Relaxed crystal structures

Bi2ZnB2O7 (P-421m), relaxed in r2SCAN+rVV10:
{"group": "P-42_1m", "cell": {"a": 7.568, "c": 4.772}, "sites": [["Bi", "4e", 0.1726, 0.6726, 0.4896], ["Zn", "2a", 0, 0, 0], ["B", "4e", 0.3637, 0.8637, 0.9321], ["O", "2c", 0, 0.5, 0.1258], ["O", "4e", 0.3381, 0.8381, 0.2266], ["O", "8f", 0.0757, 0.2006, 0.223]]}

BiB3S4Cl (P-1), relaxed in r2SCAN+rVV10:
{"group": "P-1", "cell": {"a": 8.07, "b": 6.257, "c": 13.539, "alpha": 96.11, "beta": 83.16, "gamma": 100.83}, "sites": [["Bi", "2i", 0.154, 0.2457, 0.4824], ["Bi", "2i", 0.6547, 0.2453, 0.4808], ["S", "2i", 0.0929, 0.9642, 0.6179], ["S", "2i", 0.5963, 0.9658, 0.6165], ["Cl", "2i", 0.9237, 0.4151, 0.6298], ["Cl", "2i", 0.4289, 0.4147, 0.6295], ["B", "2i", -0.0118, 0.0112, 0.0633], ["B", "2i", -0.0119, 0.5113, 0.0634], ["B", "2i", 0.3212, 0.8448, 0.0633], ["B", "2i", 0.3214, 0.3452, 0.0627], ["B", "2i", 0.6544, 0.6776, 0.0641], ["B", "2i", 0.6549, 0.178, 0.0634], ["S", "2i", 0.0885, 0.3001, 0.1247], ["S", "2i", 0.0883, 0.801, 0.1251], ["S", "2i", 0.4214, 0.1349, 0.1244], ["S", "2i", 0.4209, 0.634, 0.1253], ["S", "2i", 0.7547, 0.9674, 0.1254], ["S", "2i", 0.7555, 0.4667, 0.1253]]}

Bi2B6O9S3 (P-1), relaxed in r2SCAN+rVV10:
{"group": "P-1", "cell": {"a": 7.652, "b": 7.652, "c": 21.941, "alpha": 89.32, "beta": 93.01, "gamma": 119.96}, "sites": [["Bi", "2i", 0.1508, 0.3282, 0.4116], ["Bi", "2i", 0.6504, 0.3281, 0.4113], ["Bi", "2i", 0.1516, 0.8281, 0.4115], ["Bi", "2i", 0.6514, 0.8294, 0.4116], ["S", "1b", 0, 0, 0.5], ["S", "1f", 0.5, 0, 0.5], ["S", "1g", 0, 0.5, 0.5], ["S", "1h", 0.5, 0.5, 0.5], ["S", "2i", 0.3048, 0.1576, 0.3414], ["S", "2i", 0.8053, 0.1584, 0.3413], ["S", "2i", 0.3054, 0.6571, 0.3415], ["S", "2i", 0.8057, 0.6584, 0.342], ["B", "2i", 0.2856, 0.3985, 0.0656], ["B", "2i", 0.6189, 0.065, 0.0653], ["B", "2i", 0.9522, 0.7317, 0.0656], ["B", "2i", 0.2836, 0.0632, 0.0656], ["B", "2i", 0.6169, 0.7297, 0.0654], ["B", "2i", 0.9502, 0.3964, 0.0656], ["O", "2i", 0.0801, 0.9352, 0.0658], ["O", "2i", 0.4134, 0.6019, 0.0656], ["O", "2i", 0.7467, 0.2686, 0.0655], ["O", "2i", 0.0803, 0.321, 0.0657], ["O", "2i", 0.4136, 0.9877, 0.0651], ["O", "2i", 0.7469, 0.6543, 0.0655], ["O", "2i", 0.6943, 0.935, 0.0651], ["O", "2i", 0.0275, 0.6017, 0.0655], ["O", "2i", 0.361, 0.2685, 0.0656], ["B", "2i", 0.7611, 0.6171, 0.1979], ["B", "2i", 0.4273, 0.9503, 0.1941], ["B", "2i", 0.0945, 0.2837, 0.1978], ["B", "2i", 0.7621, 0.9514, 0.1967], ["B", "2i", 0.4287, 0.2848, 0.197], ["B", "2i", 0.0953, 0.6181, 0.196], ["O", "2i", 0.9665, 0.08, 0.2007], ["O", "2i", 0.6331, 0.4133, 0.2008], ["O", "2i", 0.2991, 0.7466, 0.1956], ["O", "2i", 0.9656, 0.6934, 0.196], ["O", "2i", 0.6321, 0.0266, 0.1939], ["O", "2i", 0.2991, 0.3601, 0.1968], ["O", "2i", 0.3521, 0.08, 0.1936], ["O", "2i", 0.0189, 0.4132, 0.1969], ["O", "2i", 0.6854, 0.7466, 0.1962]]}

Bi8B27O36F9 (P1), relaxed in r2SCAN+rVV10:
{"group": "P1", "cell": {"a": 7.561, "b": 4.369, "c": 31.946, "alpha": 94.47, "beta": 88.52, "gamma": 89.96}, "sites": [["Bi", "1a", 0, 0.96, 0.4096], ["Bi", "1a", 0.5011, 0.4598, 0.4094], ["Bi", "1a", 0.3286, 0.9898, 0.4621], ["Bi", "1a", 0.8281, 0.4901, 0.4624], ["Bi", "1a", 0.6504, 0.0356, 0.5447], ["Bi", "1a", 0.1507, 0.5352, 0.5442], ["Bi", "1a", -0.0206, 0.0653, 0.5971], ["Bi", "1a", 0.4774, 0.5655, 0.5973], ["B", "1a", 0.3703, 0.8299, 0.125], ["B", "1a", 0.7021, 0.8297, 0.1237], ["B", "1a", 0.8696, 0.3289, 0.124], ["B", "1a", 0.2027, 0.3293, 0.1252], ["O", "1a", 0.0365, 0.2073, 0.1229], ["O", "1a", 0.5364, 0.7081, 0.122], ["O", "1a", 0.2257, 0.6406, 0.1253], ["O", "1a", 0.8469, 0.64, 0.1235], ["O", "1a", 0.7257, 0.1411, 0.1255], ["O", "1a", 0.3462, 0.1415, 0.1274], ["B", "1a", 0.3604, 0.2461, 0.2158], ["B", "1a", 0.692, 0.2458, 0.2147], ["B", "1a", 0.8604, 0.7458, 0.2149], ["B", "1a", 0.192, 0.7464, 0.2158], ["O", "1a", 0.0262, 0.867, 0.2153], ["O", "1a", 0.5261, 0.367, 0.2154], ["O", "1a", 0.2154, 0.4348, 0.2159], ["O", "1a", 0.837, 0.434, 0.2143], ["O", "1a", 0.7156, 0.9341, 0.2146], ["O", "1a", 0.3368, 0.9347, 0.2161], ["B", "1a", 0.3501, 0.9337, 0.3064], ["B", "1a", 0.6826, 0.9331, 0.3056], ["B", "1a", 0.8501, 0.433, 0.3056], ["B", "1a", 0.1824, 0.4339, 0.3064], ["O", "1a", 0.016, 0.315, 0.3085], ["O", "1a", 0.5162, 0.815, 0.3085], ["O", "1a", 0.2062, 0.744, 0.3055], ["O", "1a", 0.8267, 0.7428, 0.3041], ["O", "1a", 0.7064, 0.243, 0.3043], ["O", "1a", 0.3266, 0.2439, 0.3054], ["B", "1a", 0.2763, 0.1983, 0.884], ["B", "1a", 0.6083, 0.1969, 0.881], ["B", "1a", 0.7763, 0.6978, 0.8804], ["B", "1a", 0.1089, 0.6987, 0.8833], ["O", "1a", -0.0579, 0.8195, 0.8831], ["O", "1a", 0.4426, 0.3197, 0.8849], ["O", "1a", 0.1316, 0.3876, 0.8839], ["O", "1a", 0.7529, 0.3862, 0.8802], ["O", "1a", 0.6325, 0.885, 0.8779], ["O", "1a", 0.253, 0.887, 0.8827], ["B", "1a", 0.287, 0.7811, 0.7924], ["B", "1a", 0.6187, 0.7804, 0.7903], ["B", "1a", 0.7872, 0.2801, 0.7902], ["B", "1a", 0.1186, 0.2812, 0.7923], ["O", "1a", -0.0471, 0.1599, 0.7913], ["O", "1a", 0.4529, 0.6598, 0.7913], ["O", "1a", 0.1421, 0.5931, 0.793], ["O", "1a", 0.7637, 0.5915, 0.7898], ["O", "1a", 0.6424, 0.0915, 0.7895], ["O", "1a", 0.2633, 0.093, 0.7929], ["B", "1a", 0.2965, 0.0943, 0.7014], ["B", "1a", 0.6291, 0.0929, 0.6998], ["B", "1a", 0.7968, 0.5928, 0.6998], ["B", "1a", 0.129, 0.5943, 0.7013], ["O", "1a", -0.0367, 0.712, 0.6981], ["O", "1a", 0.4628, 0.212, 0.6981], ["O", "1a", 0.1524, 0.2847, 0.7031], ["O", "1a", 0.7731, 0.2825, 0.7004], ["O", "1a", 0.6526, 0.7826, 0.7005], ["O", "1a", 0.2727, 0.7845, 0.7028], ["B", "1a", 0.0491, -0.204, 0.044], ["F", "1a", 0.2024, 0.9404, 0.0438], ["F", "1a", 0.0482, 0.4958, 0.0437], ["F", "1a", 0.8993, -0.054, 0.0424], ["B", "1a", -0.0869, 1.2384, 0.9621], ["F", "1a", 0.0627, 0.0899, 0.9649], ["F", "1a", 0.2806, 0.579, 0.97], ["F", "1a", 0.9117, 0.5397, 0.964], ["B", "1a", 0.4165, -0.2482, -0.0189], ["F", "1a", 0.5386, 0.6472, 0.0048], ["F", "1a", 0.7627, 0.0903, -0.0402], ["F", "1a", 0.4284, 1.0282, 0.9681]]}

Bi4B4O3F6 (R32), no spin, relaxed in r2SCAN+rVV10:
{"group": "R32", "cell": {"a": 4.39, "c": 55.783}, "sites": [["O", "9d", 0.3807, 0, 0], ["B", "6c", 0, 0, 0.3333], ["B", "6c", 0, 0, 0.0467], ["F", "18f", 0.7013, 0, 0.047], ["Bi", "6c", 0, 0, 0.1091], ["Bi", "6c", 0, 0, 0.1942]]}

Bi8B27O36F9 (P1), no spin, relaxed in r2SCAN+rVV10:
{"group": "P1", "cell": {"a": 7.561, "b": 4.366, "c": 32.201, "alpha": 92, "beta": 92.48, "gamma": 90}, "sites": [["Bi", "1a", 0.674, 0.006, 0.0443], ["Bi", "1a", 0.1716, 0.5056, 0.0442], ["Bi", "1a", 0.0167, 0.0194, 0.0972], ["Bi", "1a", 0.5154, 0.5197, 0.0967], ["Bi", "1a", 0.3287, 0.9828, 0.9568], ["Bi", "1a", 0.8166, 0.482, 0.9553], ["Bi", "1a", 0.6453, 0.9683, 0.9017], ["Bi", "1a", 0.1474, 0.4703, 0.9057], ["B", "1a", 0.3673, 0.074, 0.1993], ["B", "1a", 0.6997, 0.074, 0.1991], ["B", "1a", 0.8673, 0.574, 0.1992], ["B", "1a", 0.1997, 0.574, 0.1992], ["O", "1a", 0.0331, 0.4532, 0.197], ["O", "1a", 0.533, 0.9531, 0.197], ["O", "1a", 0.2233, 0.8852, 0.2002], ["O", "1a", 0.844, 0.8852, 0.2001], ["O", "1a", 0.7233, 0.3852, 0.2001], ["O", "1a", 0.344, 0.3852, 0.2002], ["B", "1a", 0.3836, 0.4586, 0.2892], ["B", "1a", 0.716, 0.4587, 0.2891], ["B", "1a", 0.8835, 0.9587, 0.2891], ["B", "1a", 0.216, 0.9586, 0.2892], ["O", "1a", 0.05, 0.0806, 0.2904], ["O", "1a", 0.55, 0.5806, 0.2904], ["O", "1a", 0.2387, 0.647, 0.2884], ["O", "1a", 0.8606, 0.647, 0.2883], ["O", "1a", 0.7387, 0.147, 0.2883], ["O", "1a", 0.3606, 0.147, 0.2884], ["B", "1a", 0.4134, 0.5017, 0.4524], ["B", "1a", 0.7458, 0.5017, 0.4523], ["B", "1a", 0.9134, 1.0017, 0.4523], ["B", "1a", 0.2458, 1.0017, 0.4524], ["O", "1a", 0.0793, 0.1228, 0.4509], ["O", "1a", 0.5793, 0.6228, 0.4509], ["O", "1a", 0.2689, 0.6906, 0.4532], ["O", "1a", 0.8906, 0.6904, 0.4531], ["O", "1a", 0.7688, 0.1904, 0.453], ["O", "1a", 0.3906, 0.1905, 0.4531], ["B", "1a", 0.4302, 0.1599, 0.5422], ["B", "1a", 0.7616, 0.1599, 0.5421], ["B", "1a", 0.9302, 0.6599, 0.542], ["B", "1a", 0.2617, 0.6599, 0.5422], ["O", "1a", 0.0959, 0.5389, 0.542], ["O", "1a", 0.5959, 1.0389, 0.542], ["O", "1a", 0.2853, 0.9716, 0.5422], ["O", "1a", 0.9066, 0.9716, 0.542], ["O", "1a", 0.7852, 0.4716, 0.5419], ["O", "1a", 0.4066, 0.4716, 0.5422], ["B", "1a", 0.4467, 0.5502, 0.632], ["B", "1a", 0.778, 0.5501, 0.6317], ["B", "1a", 0.9465, 1.0502, 0.6316], ["B", "1a", 0.2781, 1.0503, 0.6318], ["O", "1a", 0.1124, 0.1713, 0.6319], ["O", "1a", 0.6124, 0.6713, 0.632], ["O", "1a", 0.3017, 0.7387, 0.6319], ["O", "1a", 0.923, 0.7385, 0.6316], ["O", "1a", 0.8015, 0.2382, 0.6312], ["O", "1a", 0.423, 0.2384, 0.6316], ["B", "1a", 0.4632, 0.2091, 0.7222], ["B", "1a", 0.7949, 0.2088, 0.7218], ["B", "1a", 0.9623, 0.7075, 0.7212], ["B", "1a", 0.2955, 0.7078, 0.7216], ["O", "1a", 0.1292, 0.5876, 0.7229], ["O", "1a", 0.6296, 1.0894, 0.7247], ["O", "1a", 0.3185, 1.0195, 0.7222], ["O", "1a", 0.9395, 1.0191, 0.7217], ["O", "1a", 0.8181, 0.5183, 0.719], ["O", "1a", 0.4391, 0.5187, 0.7196], ["B", "1a", 0.0647, 0.4724, 0.3708], ["F", "1a", 0.0647, 0.7725, 0.3707], ["F", "1a", 0.215, 0.3228, 0.3707], ["F", "1a", 0.9144, 0.3228, 0.3707], ["B", "1a", 0.5647, 0.9724, 0.3708], ["F", "1a", 0.5647, 0.2725, 0.3707], ["F", "1a", 0.4144, 0.8228, 0.3707], ["F", "1a", 0.715, 0.8228, 0.3707], ["B", "1a", 0.1424, 0.2444, 0.8026], ["F", "1a", 0.1432, 0.9473, 0.808], ["F", "1a", 0.294, 0.3902, 0.801], ["F", "1a", 0.9899, 0.3894, 0.8002]]}

Bi8B27O36F9 (P1), relaxed in r2SCAN+rVV10:
{"group": "P1", "cell": {"a": 7.556, "b": 4.363, "c": 32.457, "alpha": 92.12, "beta": 92.36, "gamma": 90}, "sites": [["Bi", "1a", 0.673, 0.006, 0.0475], ["Bi", "1a", 0.1745, 0.5059, 0.0473], ["Bi", "1a", 0.0166, 0.0205, 0.0996], ["Bi", "1a", 0.5164, 0.5207, 0.0999], ["Bi", "1a", 0.986, 0.9799, 0.9532], ["Bi", "1a", 0.4989, 0.4795, 0.9519], ["Bi", "1a", 0.6499, 0.9649, 0.8984], ["Bi", "1a", 0.1499, 0.4665, 0.9026], ["B", "1a", 0.3665, 0.0807, 0.2017], ["B", "1a", 0.6989, 0.0807, 0.2015], ["B", "1a", 0.8665, 0.5807, 0.2016], ["B", "1a", 0.1989, 0.5807, 0.2016], ["O", "1a", 0.0323, 0.4595, 0.1993], ["O", "1a", 0.5323, 0.9595, 0.1994], ["O", "1a", 0.2223, 0.8921, 0.2026], ["O", "1a", 0.8434, 0.8921, 0.2025], ["O", "1a", 0.7223, 0.3921, 0.2025], ["O", "1a", 0.3434, 0.3921, 0.2026], ["B", "1a", 0.3822, 0.4668, 0.2908], ["B", "1a", 0.7146, 0.4668, 0.2908], ["B", "1a", 0.8822, 0.9668, 0.2908], ["B", "1a", 0.2146, 0.9668, 0.2908], ["O", "1a", 0.0486, 0.0891, 0.292], ["O", "1a", 0.5486, 0.5891, 0.292], ["O", "1a", 0.2372, 0.6549, 0.2901], ["O", "1a", 0.8594, 0.655, 0.2899], ["O", "1a", 0.7372, 0.155, 0.29], ["O", "1a", 0.3594, 0.1549, 0.29], ["B", "1a", 0.411, 0.5122, 0.4528], ["B", "1a", 0.7434, 0.512, 0.4527], ["B", "1a", 0.911, 0.012, 0.4527], ["B", "1a", 0.2434, 0.0122, 0.4528], ["O", "1a", 0.0769, 0.1335, 0.4513], ["O", "1a", 0.577, 0.6335, 0.4513], ["O", "1a", 0.2663, 0.7009, 0.4536], ["O", "1a", 0.8884, 0.7006, 0.4534], ["O", "1a", 0.7663, 0.2006, 0.4533], ["O", "1a", 0.3884, 0.2009, 0.4536], ["B", "1a", 0.4273, 0.1714, 0.5419], ["B", "1a", 0.7587, 0.1714, 0.5417], ["B", "1a", 0.9273, 0.6714, 0.5417], ["B", "1a", 0.2588, 0.6714, 0.5419], ["O", "1a", 0.093, 0.5501, 0.5417], ["O", "1a", 0.593, 0.0501, 0.5417], ["O", "1a", 0.2822, 0.9833, 0.542], ["O", "1a", 0.9039, 0.9833, 0.5416], ["O", "1a", 0.7821, 0.4833, 0.5415], ["O", "1a", 0.4039, 0.4833, 0.5419], ["B", "1a", 0.4432, 0.5633, 0.631], ["B", "1a", 0.7745, 0.5632, 0.6306], ["B", "1a", 0.943, 0.0633, 0.6305], ["B", "1a", 0.2746, 0.0634, 0.6309], ["O", "1a", 0.1089, 0.1847, 0.6309], ["O", "1a", 0.6089, 0.6847, 0.631], ["O", "1a", 0.2981, 0.7516, 0.631], ["O", "1a", 0.9197, 0.7514, 0.6304], ["O", "1a", 0.7979, 0.2511, 0.63], ["O", "1a", 0.4197, 0.2513, 0.6307], ["B", "1a", 0.4589, 0.2233, 0.7205], ["B", "1a", 0.7906, 0.223, 0.72], ["B", "1a", 0.9581, 0.7216, 0.7194], ["B", "1a", 0.2912, 0.7219, 0.72], ["O", "1a", 0.1249, 0.6015, 0.7211], ["O", "1a", 0.6253, 0.1034, 0.723], ["O", "1a", 0.3141, 0.0338, 0.7206], ["O", "1a", 0.9353, 0.0334, 0.7198], ["O", "1a", 0.8136, 0.5325, 0.7172], ["O", "1a", 0.435, 0.533, 0.718], ["B", "1a", 0.0628, 0.4817, 0.3718], ["F", "1a", 0.0628, 0.7819, 0.3717], ["F", "1a", 0.2132, 0.3321, 0.3718], ["F", "1a", 0.9124, 0.332, 0.3717], ["B", "1a", 0.5628, 0.9817, 0.3718], ["F", "1a", 0.5628, 0.2819, 0.3717], ["F", "1a", 0.4124, 0.832, 0.3718], ["F", "1a", 0.7132, 0.832, 0.3717], ["B", "1a", 0.1367, 0.2606, 0.8005], ["F", "1a", 0.1375, 0.9635, 0.8059], ["F", "1a", 0.2885, 0.4062, 0.7986], ["F", "1a", 0.9841, 0.4055, 0.7978]]}
